Computed properties of La2ZnAl3 (R-3m)

La2ZnAl3 was modelled from Sc2ZnAl3 (R-3m; itself a constructed crystal) by replacing Sc by La.

How was it computed?
r2SCAN: meta-GGA DFT (our DFT code), gave the structure
HSE06: hybrid DFT (our DFT code), relaxed for itself
PBEsol: plane-wave DFT (our DFT code), relaxed for itself
PET-MAD-S 1.6: machine-learned potential, relaxed for itself

Computing times, on virtual CPUs of a shared AMD EPYC server
Method | k-points | One run
r2SCAN (our DFT code) | 8×8×8 | 30 s on 1 CPU
r2SCAN (VASP) | 8×8×8 | not given
PBEsol (our DFT code) | 8×8×8 | 30 s on 1 CPU
SCAN+rVV10 (VASP) | 8×8×8 | not given
HSE06 (our DFT code) | 7×7×7 | 29 s on 4 CPUs
HISS (our DFT code) | 7×7×7 | 30 s on 4 CPUs
PET-MAD-S 1.6 | n/a | under 1 s on 1 CPU
One run is the wall time to compute the 6-atom cell from scratch, at fixed geometry with those k-points, plus any analysis of its bands, orbitals and charges, which differs between methods.

HSE06 tends to make a metal's bands too wide and its moments too large, so a GGA is often nearer to measurement. The density of states is a broadened average over interpolated bands, and can be 20% or more from the value at the Fermi level itself.

Where are the atoms?
The crystal is trigonal (R-3m). Its primitive cell in POSCAR format:
La2ZnAl3
1.0
2.8656 -1.6544 4.6266
0 3.3089 4.6266
-2.8656 -1.6544 4.6266
Al La Zn
3 2 1
Direct
0 0 0.5
0.5 0 0
0 0.5 0
0.377 0.377 0.377
0.623 0.623 0.623
0 0 0

What does the calculation predict?
Property | r2SCAN | HSE06 | PBEsol | PET-MAD-S 1.6
Formation energy (eV/atom) | −0.507 | −0.521 | −0.471 | −0.502
Volume per atom (Å³) | 21.93 | 22.19 | 21.28 | 22.04
Bulk modulus (GPa) | n/a | 66 | 70 | 57
Density of states at E_F (states/eV per atom) | 0.47 | 0.49 | 0.48 | n/a
Shear modulus (GPa) | n/a | n/a | 43 | 31
Debye temperature from elasticity (K) | n/a | n/a | 333 | 284
Highest phonon at Γ (cm⁻¹) | 319 | n/a | 331 | 265

It has no band gap in r2SCAN. It has none in HSE06 or HISS either. r2SCAN in the program GPAW has no result, as it didn't converge within the allowed steps. SCAN in the program GPAW has no result, as it didn't converge within the allowed steps.

What is known of its stability?
At 0 K, r2SCAN finds no imaginary vibration at the zone centre.